Relaxed structures: SnSr on amorphous HfO2

The learned potential PET-MAD made the oxide and the electrode by melting and quenching. DFT then relaxed the atoms toward forces of 0.1 eV/Å.

A periodic stack of oxide and electrode (Hf42O84Sn15Sr14), relaxed in r2SCAN:
155
Lattice="10.5 0 0 0 10.5 0 0 0 24.9042" pbc="T T T"
O 8.743 3.199 0.166
Hf 4.039 5.894 0.152
Hf 5.464 0.372 0.308
O 1.336 2.443 0.812
O 6.959 9.485 0.789
Hf 7.212 7.422 0.961
O 0.113 7.744 1.11
O 6.047 5.596 1.306
O 9.11 0.859 1.546
O 0.525 4.849 1.452
O 3.548 7.169 1.693
O 1.798 10.163 1.668
O 3.591 4.674 1.761
O 4.623 9.82 1.889
O 6.187 1.422 2.041
Hf 10.293 9.635 2.015
Hf 2.001 3.619 2.386
O 8.536 6.518 2.374
Hf 0.032 6.333 2.7
O 6.245 7.719 2.717
Hf 3.083 8.931 2.762
O 8.485 8.94 2.85
Hf 6.535 9.857 3.043
Hf 4.879 6.081 3.082
O 3.06 2.053 3.226
Hf 9.094 1.937 3.294
O 0.507 2.649 3.389
O 0.951 8.102 3.377
Hf 5.037 2.182 3.499
O 8.389 3.695 3.654
O 10.393 0.202 3.811
O 1.619 5.204 3.797
O 4.959 4.214 3.928
O 5.093 0.294 4.244
O 7.794 0.629 4.24
Hf 8.012 7.408 4.24
O 4.005 7.59 4.191
O 2.443 9.945 4.449
Hf 1.555 1.358 4.622
O 9.578 6.079 4.586
O 6.346 6.195 4.829
O 6.601 8.803 5.022
O 5.913 2.382 5.307
Hf 0.991 8.727 5.343
Hf 9.249 4.211 5.444
O 9.424 8.647 5.432
O 9.631 2.144 5.5
O 2.197 2.926 5.669
Hf 9.101 0.144 5.779
Hf 2.044 5.155 5.753
Hf 5.686 4.307 5.929
Hf 5.109 7.631 5.976
O 4.052 5.587 6.133
O 1.725 7.137 6.146
Hf 5.791 0.465 6.2
O 0.694 0.124 6.287
O 7.645 4.369 6.511
O 0.361 4.527 6.65
O 4.538 9.394 6.678
O 7.613 0.219 7.062
Sr 1.174 2.322 7.848
Sn 4.758 2.236 8.302
Sr 7.666 4.037 8.882
Sn 6.089 7.168 8.891
Sr 3.663 9.647 8.927
Sr 7.467 10.422 9.517
Sn 8.774 6.788 10.145
Sn 0.493 9.969 10.127
Sr 4.239 4.578 10.415
Sn 9.735 2.214 10.611
Sn 2.009 1.813 11.461
Sn 7.673 4.191 12.132
Sn 9.066 8.955 12.072
Sr 0.359 5.082 12.199
Sr 6.201 7.328 12.497
Sr 2.145 8.79 13.056
Sn 3.363 5.695 13.422
Sr 9.462 1.33 13.857
Sr 5.385 3.156 14.107
Sn 5.046 10.133 14.219
Sn 2.675 1.516 14.281
Sn 9.952 7.484 14.442
Sn 8.179 5.222 14.78
Sn 4.285 7.475 15.433
Sr 1.298 5.433 16.03
Sr 7.501 8.562 16.421
Sn 0.909 1.923 16.521
Sr 3.575 10.34 17.304
Sr 5.968 5.291 17.381
O 8.546 0.059 18.04
O 5.318 1.7 18.017
O 5.926 9.244 18.375
O 0.419 5.295 18.524
O 7.723 6.926 18.509
Hf 10.368 0.337 18.842
Hf 6.781 0.453 18.801
Hf 1.473 3.535 18.944
O 3.443 4.245 18.935
O 5.039 6.812 18.913
Hf 9.444 6.325 19.444
O 1.751 9.918 19.416
O 10.33 2.273 19.457
O 10.055 8.42 19.585
O 2.767 1.915 19.697
Hf 4.686 2.582 19.659
Hf 6.448 7.879 19.83
O 5.796 4.362 19.877
O 6.881 1.959 20.12
Hf 4.227 5.722 20.334
O 8.69 4.725 20.421
O 4.835 0.532 20.5
Hf 1.396 8.151 20.496
O 2.39 6.413 20.567
O 7.236 9.799 20.626
Hf 2.917 0.337 20.935
O 10.032 0.366 20.951
O 1.218 3.685 20.995
O 8.091 7.298 21.145
Hf 7.21 3.715 21.162
O 0.058 6.454 21.253
O 3.176 8.883 21.326
Hf 10.21 2.367 21.548
O 5.225 7.225 21.472
Hf 9.088 9.119 21.682
O 3.612 4.483 21.856
O 5.357 2.553 21.976
Hf 6.549 0.78 22.054
O 8.263 2.228 22.139
O 0.672 8.893 22.145
Hf 1.607 5.263 22.205
O 2.498 1.354 22.602
O 10.027 4.197 22.712
Hf 8.975 6.055 22.712
O 7.212 4.786 22.827
Hf 4.221 8.297 23.007
O 8.163 10.324 22.999
O 5.273 10.069 23.212
Hf 3.807 2.969 23.254
O 9.249 7.97 23.386
O 2.884 6.745 23.531
O 0.085 1.805 23.597
O 0.397 6.064 23.828
O 2.157 4.068 23.858
Hf 0.743 8.09 24.117
O 2.556 9.29 24.082
O 6.754 1.625 24.216
O 5.013 4.162 24.352
Hf 8.812 1.118 24.457
O 5.39 7.353 24.452
Hf 1.808 0.678 24.646
Hf 0.216 3.839 24.64
O 8.156 5.976 24.69
O 3.784 1.479 24.82
Hf 7.03 4.312 24.789
O 10.461 10.036 24.773

A periodic stack of oxide and electrode (Hf42O84Sn15Sr14), relaxed in r2SCAN:
155
Lattice="10.5 0 0 0 10.5 0 0 0 24.4941" pbc="T T T"
O 0.498 0.993 0.056
Hf 7.102 0.194 0.245
Hf 5.063 3.16 0.152
O 9.066 7.943 0.209
O 6.487 8.78 0.158
O 4.325 1.151 0.301
O 6.875 2.15 0.747
Hf 2.286 7.409 0.745
O 0.815 5.743 0.853
O 3.583 9.032 0.947
O 8.782 10.457 1.322
O 3.65 3.098 1.682
O 6.642 6.73 1.72
O 9.375 3.364 1.786
O 5.834 4.215 1.842
O 3.853 6.614 1.789
Hf 5.264 8.295 1.783
Hf 10.31 1.347 1.914
O 2.083 0.607 1.969
Hf 9.645 8.521 2.11
O 5.901 10.282 2.095
O 1.195 8.262 2.157
Hf 4.003 1.145 2.388
Hf 10.43 4.913 2.534
Hf 7.306 3.075 2.621
O 9.214 6.481 2.565
Hf 4.022 4.84 2.697
O 7.965 8.646 3.187
O 10.408 10.27 3.162
O 1.979 4.928 3.268
O 8.485 1.547 3.464
O 5.878 1.82 3.61
O 0.468 2.379 3.642
Hf 7.354 6.729 3.699
O 5.598 7.939 3.826
Hf 1.706 9.488 3.826
Hf 7.221 10.468 3.811
O 7.801 4.651 3.87
O 3.701 10.182 3.85
O 3.31 2.305 4.195
O 0.172 7.894 4.317
O 4.906 5.09 4.397
O 10.491 4.918 4.734
O 2.789 7.905 4.737
Hf 1.765 3.358 4.882
Hf 9.937 1.239 5.177
Hf 1.396 6.497 5.178
O 8.654 10.13 5.247
O 5.981 10.239 5.336
Hf 4.581 1.25 5.444
O 8.317 6.965 5.512
Hf 4.537 8.654 5.506
O 0.785 10.064 5.594
Hf 8.616 4.624 5.802
O 8.743 2.684 5.997
O 2.539 4.924 6.058
Hf 9.69 8.561 6.094
O 1.022 2.173 6.217
Hf 4.777 4.914 6.418
O 4.947 2.829 6.504
O 4.938 7.018 6.536
O 3.654 10.302 6.46
O 6.824 4.818 6.608
O 0.64 7.139 6.827
Sr 1.778 0.469 7.944
Sr 7.068 2.582 8.043
Sr 6.97 6.941 8.035
Sr 1.303 5.192 8.444
Sn 8.923 9.809 8.678
Sn 4.634 4.589 9.516
Sn 5.978 9.807 9.45
Sn 10.084 2.597 9.626
Sn 4.404 1.655 10.147
Sn 8.627 5.02 10.322
Sn 3.018 6.426 11.06
Sr 10.441 7.983 11.103
Sn 0.883 0.846 11.578
Sr 7.796 1.062 11.57
Sr 6.276 6.952 11.957
Sr 3.577 9.77 12.488
Sr 0.378 4.431 12.676
Sr 4.167 3.433 12.936
Sn 7.43 4.106 12.94
Sn 9.902 9.89 13.842
Sn 3.112 6.528 14.01
Sn 1.314 1.644 14.472
Sn 0.359 7.346 14.757
Sr 8.536 2.005 15.184
Sn 8.643 5.434 15.213
Sn 4.033 1.147 15.329
Sr 1.413 4.563 16.528
Sr 5.645 6.45 16.534
Sr 2.184 9.227 16.834
O 8.813 2.345 17.552
O 6.65 10.254 17.666
O 1.626 2.57 17.986
Hf 8.307 4.669 18.02
Hf 3.43 1.754 18.116
O 5.341 2.445 18.217
O 4.312 7.903 18.152
O 0.37 0.075 18.522
Hf 7.169 1.506 18.475
O 4.697 5.175 18.484
O 7.303 6.344 18.525
O 1.887 5.868 18.618
O 10.159 4.385 18.725
O 3.514 10.422 18.79
Hf 10.426 2.047 18.883
Hf 5.297 9.565 18.905
O 9.636 7.447 19.239
O 7.263 3.567 19.335
Hf 3.551 6.508 19.415
Hf 5.254 3.78 19.837
O 8.684 1.179 19.919
Hf 0.313 5.924 19.91
Hf 10.444 9.225 19.869
O 6.128 0.632 20.067
O 3.584 2.527 20.105
O 1.6 7.975 20.117
Hf 7.733 7.171 20.299
O 6.028 8.445 20.462
O 0.694 2.266 20.761
O 3.683 4.86 20.835
O 8.844 5.521 20.863
O 8.674 9.039 20.863
O 6.176 5.547 21.138
O 1.21 4.982 21.423
O 3.895 7.36 21.373
Hf 7.384 1.182 21.555
Hf 2.404 3.203 21.61
O 6.235 2.873 21.681
O 0.471 9.876 21.762
Hf 7.676 4.357 22.093
Hf 2.09 8.189 22.122
O 8.752 2.659 22.235
O 0.101 7.221 22.217
Hf 5.423 8.723 22.45
Hf 4.519 5.586 22.549
O 7.555 7.677 22.524
Hf 0.014 1.597 22.649
O 2.211 1.45 22.718
O 3.559 9.511 22.739
O 6.223 0.066 22.817
Hf 9.39 8.777 22.815
O 8.725 0.259 23.112
O 3.747 3.795 23.204
O 0.638 3.444 23.285
Hf 0.363 5.382 23.341
O 2.442 6.484 23.367
O 8.802 5.344 23.611
O 6.259 4.78 23.665
O 5.221 7.099 23.672
O 1.373 8.867 24.005
Hf 2.514 0.179 24.268
Hf 7.295 6.681 24.312

A periodic stack of oxide and electrode (Hf42O84Sn15Sr14), relaxed in r2SCAN:
155
Lattice="10.5 0 0 0 10.5 0 0 0 24.4638" pbc="T T T"
Hf 4.272 2.896 0.016
Hf 8.489 6.477 0.03
Hf 0.832 3.88 0.127
O 6.266 0.589 0.48
Hf 6.163 9.073 0.627
O 2.037 5.614 0.873
O 9.654 8.014 0.884
O 7.322 4.942 0.998
O 9.883 5.296 0.96
O 4.537 5.163 1.09
O 2.624 3.174 1.326
Hf 10.171 1.024 1.404
Hf 0.944 7.284 1.391
O 8.15 1.987 1.491
O 7.38 7.382 1.619
O 1.946 8.978 1.674
O 3.994 10.343 1.651
O 4.99 2.332 1.8
O 10.456 3.022 1.775
O 4.903 7.78 1.758
Hf 8.651 3.94 2.201
Hf 5.975 6.005 2.177
Hf 6.461 1.144 2.482
O 7.056 9.707 2.459
O 1.359 1.061 2.565
Hf 3.028 4.888 2.758
Hf 8.721 8.441 2.81
Hf 3.288 1.501 3.026
Hf 3.566 8.777 2.991
O 9.753 10.176 2.963
O 2.5 7.001 3.12
O 10.436 7.31 3.161
O 7.112 4.963 3.532
O 7.181 2.529 3.833
O 3.889 3.292 3.833
O 9.544 4.678 3.84
O 4.684 5.68 3.828
O 5.066 0.702 3.953
O 1.598 4.873 4.186
O 2.706 10.2 4.162
Hf 0.699 0.285 4.412
O 9.8 1.925 4.37
O 8.155 7.574 4.532
O 4.725 8.408 4.733
Hf 5.674 3.834 4.775
Hf 1.092 6.976 4.819
O 1.875 2.043 4.981
Hf 0.318 3.543 5.119
Hf 8.348 5.657 5.172
O 0.64 8.926 5.318
Hf 8.134 1.9 5.63
O 7.279 0.042 5.692
Hf 5.337 10.163 5.722
O 6.435 5.423 5.917
Hf 4.612 6.695 5.893
O 10.17 6.235 6.034
O 8.942 3.742 6.158
O 2.618 6.939 6.187
O 6.37 2.675 6.276
O 4.178 4.268 6.346
O 3.953 0.844 6.586
Hf 3.031 2.675 6.668
Sr 8.906 8.917 6.675
O 1.222 3.618 6.959
Sr 2.472 9.377 7.274
Sn 5.705 8.079 8.094
Sr 6.139 4.223 8.192
Sr 0.954 5.798 8.159
Sr 0.014 1.984 8.758
Sn 0.341 9.01 9.727
Sn 3.269 2.55 9.795
Sn 8.814 4.898 10.298
Sr 7.615 9.248 10.632
Sn 2.899 10.156 10.634
Sn 7.731 2.205 10.724
Sr 4.018 6.943 10.893
Sn 1.482 4.391 11.132
Sr 0.244 7.103 12.438
Sr 0.134 0.805 12.691
Sr 4.981 1.822 12.661
Sn 7.067 6.545 12.71
Sn 8.337 3.697 13.104
Sn 3.079 9.028 13.394
Sn 0.553 3.97 13.856
Sn 8.205 9.006 14.049
Sn 6.121 4.591 14.711
Sn 0.837 8.848 15.292
Sr 5.299 7.878 15.828
Sn 3.13 0.097 15.859
Sr 2.964 3.44 15.972
Sr 9.278 6.144 16.019
Sr 8.591 10.255 17.162
O 0.876 6.339 17.613
O 3.924 7.448 17.879
O 1.322 2.945 17.967
O 4.263 4.069 17.951
O 9.238 4.63 18.131
O 6.476 6.129 18.135
O 0.46 10.051 18.223
O 9.02 8.083 18.312
O 6.188 9.227 18.317
Hf 0.61 8.066 18.586
O 6.71 2.61 18.663
Hf 0.722 4.688 18.692
Hf 7.456 4.542 18.937
Hf 0.7 1.296 18.989
Hf 4.34 5.857 18.975
Hf 4.21 9.173 19.024
O 9.229 1.398 19.103
O 3.722 0.803 19.222
Hf 7.261 7.738 19.23
Hf 4.716 2.63 19.303
O 2.532 5.226 19.69
O 2.235 8.601 19.865
O 5.517 4.537 20.244
O 5.244 7.418 20.157
Hf 7.634 1.702 20.347
O 7.963 6.042 20.308
O 0.206 7.066 20.41
O 0.281 4.215 20.592
O 1.363 1.218 20.825
O 5.707 1.601 20.911
O 3.42 2.907 20.885
O 7.889 3.562 20.878
O 7.479 8.733 21.038
O 4.603 9.672 21.026
Hf 3.549 0.878 21.463
Hf 2.179 4.41 21.632
Hf 9.604 5.675 21.564
Hf 1.443 8.175 21.775
O 8.653 0.973 21.971
O 2.725 6.474 22.013
Hf 5.69 8.296 22.034
O 10.467 9.631 21.971
Hf 6.361 4.575 22.144
O 2.421 9.915 22.374
Hf 0.321 1.142 22.633
Hf 8.62 9.254 22.691
O 5.412 6.273 22.758
O 9.569 7.317 22.798
O 0.597 5.113 22.938
O 8.094 5.207 22.899
O 1.576 2.769 22.953
O 3.577 4.418 23.251
O 6.157 3.054 23.444
O 3.811 1.192 23.545
O 7.184 7.962 23.672
Hf 7.675 1.484 23.833
O 4.509 8.591 23.782
O 9.712 2.407 23.875
Hf 3.575 6.397 23.858
O 1.949 7.89 23.926
O 1.061 0.482 24.425
Hf 2.782 9.856 24.423
O 8.958 10.428 24.394

A periodic stack of oxide and electrode (Hf42O84Sn15Sr14), relaxed in r2SCAN:
155
Lattice="10.5 0 0 0 10.5 0 0 0 24.1781" pbc="T T T"
O 9.74 0.912 0.013
O 9.141 8.971 0.118
O 4.937 0.92 0.237
Hf 5.86 4.988 0.236
Hf 3.351 2.311 0.506
Hf 3.597 7.685 0.517
Hf 7.566 7.739 0.691
O 1.454 1.642 0.827
O 7.406 0.464 1.112
O 9.455 6.646 1.127
O 5.645 8.382 1.226
O 9.279 3.442 1.3
O 1.878 6.905 1.416
O 4.37 6.038 1.481
O 3.378 9.395 1.594
O 0.791 9.821 1.587
O 7.114 5.964 1.842
Hf 7.467 2.494 1.918
Hf 5.356 10.331 1.884
O 2.946 3.634 2.041
O 5.736 3.765 2.03
Hf 9.341 10.134 1.966
Hf 9.153 5.185 2.44
O 3.683 1.241 2.457
O 8.05 8.675 2.544
Hf 2.597 5.516 2.774
Hf 2.149 10.482 2.936
O 0.544 4.627 3.034
O 8.944 1.277 3.056
O 6.137 1.529 3.211
Hf 5.556 5.732 3.291
O 7.989 3.815 3.489
Hf 4.365 3.052 3.563
O 5.229 9.703 3.812
O 1.276 1.469 4.004
O 10.176 9.563 3.962
O 3.764 6.665 4.073
O 8.94 6.258 4.177
Hf 0.939 3.347 4.491
Hf 8.012 8.14 4.455
O 2.537 9.367 4.648
O 2.816 4.186 4.653
O 5.722 4.312 4.692
O 1.219 6.748 4.677
O 6.223 7.311 4.707
Hf 9.339 0.806 5.03
Hf 4.4 8.342 5.086
O 7.745 9.997 5.124
Hf 5.929 0.629 5.156
O 4.344 1.812 5.255
O 9.735 2.758 5.421
Hf 7.507 3.769 5.506
Hf 0.742 8.812 5.603
O 7.471 1.832 5.832
Hf 10.024 6.129 5.943
Hf 2.563 5.875 6.049
O 9.329 8.032 6.012
O 0.824 4.583 6.194
O 0.282 0.09 6.358
O 5.042 9.801 6.451
O 8.606 4.94 6.685
O 3.8 7.321 6.712
O 1.038 7.206 7.049
Sr 3.072 0.965 7.141
Sr 9.997 3.232 7.944
Sn 5.869 3.874 8.324
Sr 5.443 8.259 8.442
Sn 2.818 4.066 8.614
Sr 1.537 7.307 9.415
Sn 3.248 10.257 10.255
Sn 4.627 5.53 10.362
Sn 8.306 8.886 10.532
Sr 6.323 1.343 10.595
Sr 7.984 5.569 10.74
Sn 0.459 4.226 10.88
Sr 0.08 0.729 11.018
Sr 5.377 8.196 12.397
Sr 2.848 2.696 12.775
Sn 2.591 9.674 13.024
Sn 5.5 4.67 13.142
Sr 0.271 7.042 13.109
Sn 8.122 9.69 13.477
Sn 6.552 1.775 13.956
Sn 7.695 6.282 14.15
Sn 0.302 0.259 14.308
Sr 9.501 3.28 14.725
Sn 4.234 0.613 15.129
Sn 3.053 5.508 15.069
Sr 2.512 8.579 16.116
Sn 2.24 2.869 16.202
Sr 5.862 4.397 16.451
Sr 6.563 8.53 16.491
O 9.257 1.993 16.809
Hf 0.207 0.739 17.432
O 0.651 9.254 17.505
O 5.83 2.476 18.036
O 4.159 8.543 18.003
O 7.921 4.201 18.107
Hf 7.785 2.205 18.172
O 6.124 6.357 18.172
O 1.982 6.513 18.294
O 6.551 10.113 18.448
O 8.717 7.939 18.545
Hf 4.179 6.594 18.591
Hf 0.328 7.693 18.713
O 9.064 0.456 18.83
O 3.756 4.617 18.814
O 3.517 1.11 18.869
Hf 1.633 4.536 19.148
Hf 7.968 5.935 19.16
Hf 4.643 10.028 19.242
O 10.085 5.818 19.331
O 0.956 1.062 19.362
Hf 4.561 2.855 19.511
Hf 7.801 9.333 19.808
O 0.147 3.465 20.093
O 7.893 2.256 20.189
O 0.966 8.408 20.328
Hf 9.842 1.55 20.545
O 4.17 7.068 20.548
O 7.27 7.402 20.528
O 2.744 3.15 20.615
O 3.186 9.639 20.74
Hf 2.442 1.056 20.792
O 1.798 5.541 20.924
O 5.884 9.452 20.852
O 4.619 1.283 20.969
O 5.474 3.818 21.044
O 8.116 4.923 20.983
O 8.81 10.271 21.336
Hf 10.079 5.03 21.476
Hf 2.416 7.786 21.524
Hf 7.188 3.196 21.895
O 0.696 0.941 21.972
Hf 5.885 7.47 21.994
O 10.225 6.931 22.109
O 9.372 2.899 22.288
Hf 3.274 4.591 22.263
Hf 4.971 0.058 22.516
O 6.744 1.256 22.5
O 4.859 5.879 22.797
O 4.214 8.529 22.872
O 2.967 0.707 22.965
Hf 8.136 0.009 23.22
O 2.471 6.355 23.16
O 6.754 9.049 23.185
O 2.022 3.394 23.318
O 1.589 8.627 23.318
O 7.08 6.462 23.423
O 0.026 4.913 23.524
O 4.453 3.648 23.689
Hf 1.16 0.027 23.765
Hf 0.441 6.881 23.948
Hf 0.051 2.939 23.992
O 7.148 3.523 23.951

A periodic stack of oxide and electrode (Hf42O84Sn15Sr14), relaxed in r2SCAN:
155
Lattice="10.5 0 0 0 10.5 0 0 0 24.5008" pbc="T T T"
Hf 4.756 10.301 0.03
Hf 1.412 1.424 0.217
Hf 10.397 8.729 0.39
Hf 7.91 1.37 0.523
O 5.921 2.19 0.646
O 9.871 2.247 0.573
O 8.009 5.303 0.754
O 1.304 10.07 1.021
O 9.023 10.212 1.129
O 0.16 4.613 1.414
O 9.003 7.645 1.387
O 6.455 10.35 1.536
O 1.088 7.578 1.646
O 2.683 5.428 1.677
O 5.761 4.628 1.841
O 6.663 7.405 1.815
O 3.911 9.404 1.757
O 1.356 2.155 2.142
O 7.961 2.695 2.198
Hf 7.895 9.048 2.406
O 4.14 1.388 2.561
Hf 9.951 3.038 2.6
Hf 5.751 2.751 2.669
Hf 7.332 5.671 2.676
Hf 2.192 8.911 2.694
Hf 1.136 5.729 2.791
Hf 5.001 10.206 3.432
O 9.33 4.983 3.5
Hf 2.602 2.12 3.727
O 1.547 10.483 3.728
O 4.163 3.465 3.946
O 6.385 1.364 4.036
O 1.36 3.976 3.961
O 6.612 9.197 4.044
O 9.269 9.419 3.972
O 1.358 7.394 4.127
O 6.742 4.17 4.222
O 3.824 8.67 4.239
O 9.514 1.985 4.311
O 7.697 6.853 4.363
Hf 10.493 0.284 4.985
Hf 7.648 2.089 5.398
Hf 8.883 5.521 5.426
O 1.508 1.842 5.524
Hf 5.091 4.234 5.539
Hf 7.878 8.769 5.566
O 5.106 6.169 5.938
O 0.369 5.498 5.97
Hf 0.873 7.547 6.045
O 8.38 0.305 6.083
Hf 4.416 8.009 6.058
Hf 1.372 3.725 6.226
O 8.554 3.779 6.303
O 9.248 7.415 6.28
O 0.5 9.508 6.439
O 6.024 2.738 6.532
O 3.289 4.01 6.524
O 2.68 7.259 6.754
O 6.302 8.571 6.766
Sr 4.052 1.496 7.563
Sr 8.378 3.45 8.729
Sr 3.407 5.591 8.732
Sn 1.07 2.765 8.941
Sr 10.495 10.11 8.949
Sr 6.435 8.639 9.222
Sn 3.201 9.013 9.431
Sn 9.269 6.526 9.907
Sn 6.611 5.636 10.58
Sn 5.557 2.926 10.701
Sn 7.779 0.824 10.897
Sn 1.042 4.829 10.954
Sr 2.681 1.552 11.531
Sr 1.177 7.879 11.971
Sn 4.342 9.022 12.206
Sn 10.251 0.327 12.615
Sr 8.409 3.676 12.895
Sr 4.268 5.472 12.866
Sr 7.583 8.053 13.018
Sn 5.851 0.854 13.122
Sn 1.015 4.87 13.981
Sn 2.45 10.018 14.381
Sn 0.571 2.099 14.759
Sn 10.375 8.954 14.908
Sn 6.28 5.074 15.429
Sr 4.144 2.41 15.867
Sr 8.072 0.733 15.992
Sr 9.287 6.181 16.293
Sr 3.331 6.626 17.048
Hf 1.495 0.308 17.146
O 2.292 2.066 17.647
O 4.218 0.326 17.975
O 8.994 4.544 18.043
O 1.956 8.949 18.037
O 8.652 7.96 18.068
O 7.083 10.203 18.119
O 7.593 2.112 18.209
O 5.065 3.038 18.212
Hf 7.019 4.181 18.157
O 0.583 6.485 18.237
O 4.93 7.996 18.296
O 10.284 10.474 18.258
Hf 10.467 8.358 18.797
Hf 5.737 1.195 18.979
O 3.141 5.01 19.021
Hf 6.841 8.293 19.012
O 6.759 6.071 19.067
Hf 3.098 3.008 19.23
Hf 3.711 9.335 19.224
Hf 8.69 0.667 19.322
Hf 10.334 5.066 19.412
O 0.943 3.317 19.715
O 5.486 9.802 20.193
O 8.295 9.452 20.325
O 2.465 0.046 20.362
O 4.402 1.95 20.419
O 7.568 3.916 20.356
O 9.099 6.375 20.401
O 7.063 1.186 20.633
O 0.452 8.491 20.733
O 9.626 1.615 20.803
Hf 2.998 5.737 20.888
O 3.273 7.876 20.873
Hf 7.05 5.74 21.018
O 1.007 5.79 21.062
O 4.999 5.775 21.266
O 6.538 7.813 21.292
O 2.783 3.534 21.424
Hf 0.79 2.563 21.632
Hf 7.961 2.562 21.866
Hf 1.962 9.45 21.926
Hf 6.898 9.908 21.858
Hf 10.135 7.012 22.12
O 9.741 3.661 22.176
O 5.998 3.348 22.375
Hf 4.303 2.356 22.453
Hf 4.751 7.488 22.569
O 5.368 0.62 22.723
O 1.108 0.772 22.702
O 8.341 5.867 22.807
O 3.11 6.281 22.992
O 7.986 0.743 23.06
O 0.902 8.328 23.217
O 3.602 9.119 23.228
O 8.902 8.327 23.337
O 1.304 3.299 23.686
O 0.392 5.844 23.659
O 6.143 8.793 23.656
O 5.83 6.177 23.753
O 7.881 3.212 23.861
O 4.047 3.903 23.965
Hf 9.607 4.362 24.141
O 3.358 1.284 24.173
Hf 6.061 4.201 24.337
Hf 2.342 5 24.276
Hf 7.54 7.196 24.332

A periodic stack of oxide and electrode (Hf42O84Sn15Sr14), relaxed in r2SCAN:
155
Lattice="10.5 0 0 0 10.5 0 0 0 24.7619" pbc="T T T"
O 6.672 1.218 0.018
Hf 2.615 8.029 0.034
O 9.586 0.567 0.198
O 3.953 3.734 0.168
Hf 5.182 10.27 0.379
Hf 2.873 2.044 0.477
O 1.394 6.365 0.618
Hf 6.027 3.044 0.664
O 7.888 3.924 0.916
Hf 5.578 7.241 0.987
O 6.748 9.217 1.138
O 9.584 5.751 1.237
O 3.701 6.615 1.269
O 9.308 8.566 1.407
O 1.281 8.834 1.52
O 3.745 9.434 1.558
O 4.621 1.625 1.662
Hf 10.18 3.897 1.709
O 1.857 0.771 1.808
O 1.847 3.367 1.8
O 7.312 6.458 1.831
Hf 10.341 10.381 1.897
O 5.226 4.346 2.248
Hf 0.197 7.138 2.242
Hf 3.294 4.957 2.36
O 10.14 1.94 2.573
O 6.861 2.526 2.726
Hf 7.694 8.445 2.853
O 8.53 10.425 2.894
O 5.609 7.9 2.971
O 0.72 5.201 3.121
Hf 7.046 4.746 3.165
Hf 2.656 9.463 3.192
Hf 1.724 1.974 3.532
O 8.884 3.919 3.708
O 1.743 7.656 3.686
Hf 8.414 1.696 3.821
Hf 5.119 2.224 3.825
O 9.326 7.471 3.826
O 3.252 3.399 3.868
O 3.472 0.734 4.041
O 3.885 5.962 4.047
O 0.918 10.423 4
O 7.066 6.245 4.459
O 5.777 3.998 4.712
O 6.574 1.083 4.809
O 7.106 8.886 4.775
O 0.624 2.693 5.022
Hf 0.109 4.563 4.971
Hf 5.431 7.429 4.971
O 3.75 8.847 5.033
O 9.085 0.734 5.423
Hf 2.381 7.175 5.562
Hf 3.951 4.397 5.691
O 1.879 5.204 5.688
O 4.298 2.287 5.849
Hf 8.415 7.182 5.768
Hf 3.908 0.384 6.139
Hf 0.278 10.157 6.16
O 9.412 5.504 6.285
Hf 7.404 10.303 6.283
O 4.174 6.476 6.39
O 1.088 8.318 6.462
O 9.08 8.902 6.556
O 6.66 7.415 6.699
O 2.107 0.324 6.844
O 5.552 10.323 7.159
Sn 9.226 1.063 8.396
Sn 3.869 3.623 8.623
Sr 9.209 4.334 8.614
Sr 5.255 6.859 8.616
Sr 10.172 8.274 9.142
Sn 1.75 5.525 9.461
Sr 6.071 0.932 9.608
Sr 1.832 1.065 9.629
Sn 6.254 4.101 10.158
Sn 2.841 7.971 10.758
Sn 7.787 6.429 10.903
Sn 9.29 0.602 11.224
Sn 0.018 5.758 11.876
Sr 3.714 4.593 12.244
Sn 3.909 0.041 12.348
Sr 6.902 9.031 12.636
Sn 0.804 2.755 12.746
Sr 7.936 3.234 12.743
Sr 0.614 9.158 13.09
Sn 3.83 7.804 13.683
Sn 5.495 1.582 14.221
Sn 8.121 0.391 15.131
Sr 10.325 6.018 15.306
Sr 2.492 0.955 15.452
Sn 10.043 2.65 15.529
Sn 2.158 8.183 16.329
Sr 5.466 9.237 16.511
Sr 6.74 2.956 16.753
O 9.622 6.957 17.489
Sr 9.745 9.636 17.619
O 2.547 1.536 17.838
O 6.818 5.107 17.913
Hf 1.062 2.802 18.349
O 7.215 8.473 18.257
Hf 7.917 6.622 18.562
O 5.185 10.432 18.634
O 5.133 2.879 18.71
O 1.379 4.743 18.79
Hf 0.775 6.748 18.829
O 9.928 2.222 19.152
Hf 3.96 1.359 19.274
Hf 6.018 4.419 19.695
O 9.401 5.979 19.798
Hf 6.654 9.667 19.811
O 8.745 10.398 19.777
O 0.251 8.358 19.913
O 2.248 2.633 20.15
O 6.654 6.313 20.217
O 2.514 6.668 20.191
O 7.684 3.613 20.343
O 2.773 9.865 20.545
Hf 8.654 1.789 20.621
O 6.694 1.081 20.673
Hf 2.401 4.589 20.711
O 5.231 8.646 20.912
O 4.48 4.422 20.992
O 7.884 8.496 21.16
Hf 9.763 9.367 21.277
O 4.263 1.389 21.371
O 0.617 5.022 21.529
Hf 9.011 4.97 21.478
Hf 3.258 8.081 21.453
O 0.346 0.643 21.726
O 9.451 3.071 22.042
Hf 2.517 0.591 22.113
Hf 6.47 7.389 22.108
O 4.602 6.633 22.378
O 7.286 5.481 22.534
O 8.395 0.785 22.608
Hf 5.963 1.234 22.579
O 2.664 4.365 22.799
O 2.098 7.035 23.038
Hf 4.656 4.716 23.097
O 2.588 9.379 23.091
O 9.658 8.873 23.19
O 6.293 9.827 23.227
O 5.955 3.14 23.257
O 9.588 5.855 23.285
Hf 10.148 1.777 23.41
Hf 1.03 5.406 23.56
O 1.629 1.612 23.723
O 4.103 0.972 23.851
O 7.325 7.606 24.057
Hf 8.16 9.639 24.187
O 4.62 8.36 24.361
O 0.067 3.557 24.521
Hf 8.017 5.749 24.601
O 5.865 5.448 24.673
